Relaxed structures from a DFT study of a free-standing (101) film of 8 cation layers cut from polar orthorhombic (Pca21) HfO2; polar axis c, with 4 H2O taken up on each face per 36 Å² cell

They can include metastable forms, forms that only their symmetry keeps from distorting, and reference structures, such as a clean host or a free molecule. Many lattices were held, and may come from another functional. Learned potentials proposed many of the starting structures, and made any amorphous part.

A film (16 H, 16 Hf and 40 O atoms), relaxed in r2SCAN+rVV10:
72
Lattice="5.0147 0 0 0 7.2581 0 0 0 33.4" pbc="T T F"
O 3.795 5.213 6.978
H 3.086 4.537 7.055
H 4.658 4.775 7.1
H 2.598 6.795 7.058
H 1.335 3.16 7.216
H 0.29 0.775 7.259
O 2.437 0.379 7.519
O 1.429 4.034 7.609
H 3.398 0.626 7.766
O 4.885 0.801 8.125
H 4.4 2.456 8.617
H 3.258 5.613 8.622
O 4.413 3.131 9.322
O 2.634 5.715 9.377
Hf 1.332 0.221 9.557
O 2.125 2.101 9.67
Hf 1.222 4.015 9.679
O 0.209 5.796 10.008
O 0.177 0.951 11.101
Hf 3.613 2.19 11.147
O 2.605 0.144 11.302
O 2.457 4.038 11.313
Hf 3.745 5.644 11.439
O 4.944 3.808 11.707
Hf 1.352 0.343 13.033
O 2.681 2.102 12.969
O 4.764 6.369 13.015
O 2.38 5.6 13.204
Hf 1.356 3.736 13.274
O 0.271 1.973 13.746
O 2.347 0.269 14.815
O 0.28 4.505 14.827
Hf 3.68 5.723 14.887
O 2.661 3.677 14.987
Hf 3.71 1.856 15.102
O 4.742 0.086 15.62
O 2.641 5.616 16.625
O 4.727 2.645 16.678
Hf 1.349 3.838 16.709
O 2.354 1.815 16.826
Hf 1.325 7.232 16.948
O 0.264 5.453 17.456
O 0.296 0.755 18.529
Hf 3.676 1.954 18.527
O 2.363 3.747 18.483
O 2.672 7.17 18.631
Hf 3.717 5.348 18.814
O 4.744 3.558 19.321
O 2.616 1.822 20.252
Hf 1.346 0.06 20.367
O 4.675 6.148 20.403
O 2.264 5.337 20.456
Hf 1.363 3.444 20.626
O 0.278 1.693 21.207
O 2.419 0.001 22.107
O 2.848 3.445 22.138
O 0.36 4.4 22.229
Hf 3.53 5.442 22.237
Hf 3.683 1.601 22.466
H 0.343 3.755 22.997
O 4.657 7.029 23.115
H 0.575 6.971 23.352
O 0.01 2.444 23.882
H 1.497 1.971 24.202
O 2.964 5.169 24.174
O 2.474 1.758 24.326
H 2.495 4.344 24.335
H 4.558 2.729 24.675
H 2.563 1 24.992
H 2.856 6.26 25.305
O 2.752 7.029 25.949
H 3.587 7.076 26.422

A film (16 H, 16 Hf and 40 O atoms), relaxed in r2SCAN+rVV10:
72
Lattice="5.0147 0 0 0 7.2581 0 0 0 34.2" pbc="T T F"
O 3.01 1.352 7.049
H 0.806 4.966 7.011
H 2.182 0.889 7.233
H 2.848 2.278 7.345
H 3.238 4.529 7.599
O 0.29 5.158 7.802
H 4.431 0.833 7.859
H 0.255 6.187 7.898
O 2.723 3.842 8.036
O 0.186 0.396 8.3
H 4.117 3.223 9.023
H 3.393 6.425 9.023
O 2.446 6.326 9.181
Hf 1.488 4.301 9.612
O 4.805 3.026 9.701
Hf 1.191 0.499 10.066
O 2.212 2.245 10.066
O 0.282 5.846 10.465
O 2.736 4.464 11.161
Hf 3.631 2.514 11.527
O 0.025 0.964 11.702
O 2.541 0.156 11.77
Hf 3.956 5.876 11.987
O 4.871 3.94 12.409
O 2.359 2.486 13.075
Hf 1.41 0.586 13.472
O 2.595 5.462 13.713
O 0.058 6.282 13.691
Hf 1.187 3.95 13.925
O 0.234 2.018 14.364
O 2.748 0.535 14.964
Hf 3.696 5.887 15.415
O 0.054 4.348 15.625
O 2.525 3.525 15.654
Hf 3.905 1.993 15.864
O 4.849 0.082 16.318
O 2.341 5.845 16.903
Hf 1.396 3.948 17.345
O 2.562 1.582 17.579
O 0.011 2.428 17.57
Hf 1.193 0.047 17.817
O 0.227 5.389 18.266
O 2.705 3.88 18.882
Hf 3.71 1.999 19.278
O 0.08 0.496 19.513
O 2.521 6.874 19.482
Hf 3.872 5.352 19.747
O 4.82 3.458 20.271
O 2.367 1.83 20.771
Hf 1.384 7.199 21.228
O 2.345 5.091 21.39
O 4.798 5.943 21.478
Hf 1.296 3.306 21.676
O 0.302 1.501 22.263
O 2.593 7.178 22.867
O 2.898 3.156 23.074
Hf 3.567 5.265 23.16
O 0.376 4.223 23.343
Hf 3.808 1.401 23.592
H 0.338 3.621 24.136
O 4.566 6.794 24.278
O 0.052 2.292 25.041
H 0.2 6.622 24.984
H 2.489 3.999 25.087
O 2.922 4.859 25.089
H 1.527 1.847 25.233
O 2.464 1.492 25.386
H 2.264 0.63 25.838
H 4.608 2.505 25.859
H 2.101 5.776 25.858
O 1.49 6.499 26.287
H 1.308 6.231 27.189

A film (16 H, 16 Hf and 40 O atoms), relaxed in r2SCAN+rVV10:
72
Lattice="5.0147 0 0 0 7.2581 0 0 0 35.1" pbc="T T F"
H 4.271 5.442 7.012
O 4.085 4.914 7.793
H 4.934 4.454 7.995
H 2.276 4.137 8.14
H 0.064 0.778 8.372
H 1.964 2.045 8.535
O 2.131 1.064 8.596
O 1.506 3.725 8.565
H 3.111 0.961 8.768
O 4.65 0.792 9.236
H 3.111 5.969 9.328
H 4.463 2.473 9.681
O 2.318 6.009 9.885
O 4.452 3.208 10.331
Hf 1.199 0.375 10.599
Hf 1.278 4.206 10.564
O 1.98 2.243 10.94
O 0.126 5.859 11.023
O 2.635 4.432 12.029
Hf 3.593 2.483 12.197
O 4.947 0.887 12.268
O 2.433 0.102 12.379
Hf 3.889 5.912 12.613
O 4.979 3.929 12.855
O 2.401 2.432 13.807
Hf 1.343 0.569 14.09
O 0.02 6.248 14.285
O 2.568 5.493 14.377
Hf 1.193 3.96 14.483
O 0.148 2.034 14.888
O 2.657 0.504 15.616
Hf 3.663 5.862 16.061
O 0.052 4.347 16.174
O 2.509 3.571 16.262
Hf 3.833 1.993 16.413
O 4.823 0.105 16.874
O 2.32 5.835 17.554
Hf 1.337 3.932 17.934
O 4.923 2.457 18.126
O 2.469 1.627 18.154
Hf 1.148 0.051 18.389
O 0.142 5.398 18.805
O 2.609 3.881 19.503
Hf 3.642 2.001 19.852
O 0.042 0.524 20.071
O 2.482 6.92 20.063
Hf 3.803 5.361 20.304
O 4.765 3.47 20.821
O 2.32 1.848 21.366
Hf 1.324 7.226 21.804
O 2.276 5.124 21.963
O 4.736 5.958 22.018
Hf 1.232 3.328 22.233
O 0.235 1.53 22.816
O 2.527 7.21 23.458
O 2.832 3.185 23.653
Hf 3.49 5.284 23.717
O 0.293 4.221 23.902
Hf 3.75 1.437 24.166
H 0.282 3.614 24.691
O 4.601 6.801 24.768
H 0.488 6.63 25.061
O 0.039 2.277 25.608
O 2.675 5.085 25.586
H 2.206 4.252 25.697
H 1.512 1.755 25.86
O 2.477 1.488 25.972
H 4.596 2.463 26.434
H 2.523 0.731 26.639
H 2.699 6.019 26.853
O 2.679 6.727 27.573
H 1.888 6.55 28.088

A film (16 H, 16 Hf and 40 O atoms), relaxed in r2SCAN+rVV10:
72
Lattice="5.0147 0 0 0 7.2581 0 0 0 35" pbc="T T F"
H 4.309 5.445 7.01
O 4.126 4.922 7.794
H 4.975 4.462 7.996
H 2.319 4.145 8.143
H 0.102 0.783 8.381
H 2.003 2.052 8.539
O 2.169 1.07 8.599
O 1.548 3.734 8.568
H 3.149 0.967 8.772
O 4.689 0.798 9.245
H 3.154 5.977 9.333
H 4.504 2.48 9.686
O 2.361 6.016 9.89
O 4.495 3.216 10.335
Hf 1.241 0.381 10.605
Hf 1.321 4.213 10.567
O 2.023 2.25 10.943
O 0.169 5.865 11.03
O 2.677 4.438 12.034
Hf 3.635 2.488 12.201
O 4.991 0.895 12.272
O 2.477 0.109 12.384
Hf 3.931 5.917 12.619
O 0.005 3.935 12.862
O 2.443 2.437 13.812
Hf 1.387 0.575 14.096
O 0.063 6.255 14.291
O 2.611 5.499 14.382
Hf 1.236 3.965 14.489
O 0.192 2.04 14.895
O 2.7 0.51 15.622
Hf 3.707 5.868 16.067
O 0.098 4.354 16.18
O 2.555 3.578 16.267
Hf 3.877 1.998 16.421
O 4.866 0.111 16.882
O 2.365 5.842 17.562
Hf 1.382 3.937 17.94
O 4.965 2.465 18.133
O 2.511 1.635 18.161
Hf 1.193 0.056 18.397
O 0.189 5.405 18.814
O 2.654 3.888 19.51
Hf 3.685 2.008 19.859
O 0.088 0.533 20.079
O 2.529 6.93 20.07
Hf 3.848 5.367 20.312
O 4.808 3.477 20.83
O 2.365 1.857 21.375
Hf 1.368 7.235 21.812
O 2.32 5.133 21.97
O 4.781 5.966 22.025
Hf 1.276 3.337 22.242
O 0.279 1.538 22.826
O 2.573 7.22 23.463
O 2.876 3.195 23.663
Hf 3.535 5.293 23.724
O 0.337 4.229 23.911
Hf 3.793 1.446 24.175
H 0.326 3.617 24.698
O 4.651 6.809 24.774
H 0.544 6.641 25.049
O 0.081 2.288 25.619
O 2.706 5.112 25.587
H 2.218 4.292 25.709
H 1.557 1.753 25.885
O 2.521 1.486 25.98
H 4.635 2.498 26.437
H 2.596 0.733 26.652
H 2.772 6.035 26.851
O 2.749 6.735 27.579
H 3.617 6.704 27.99
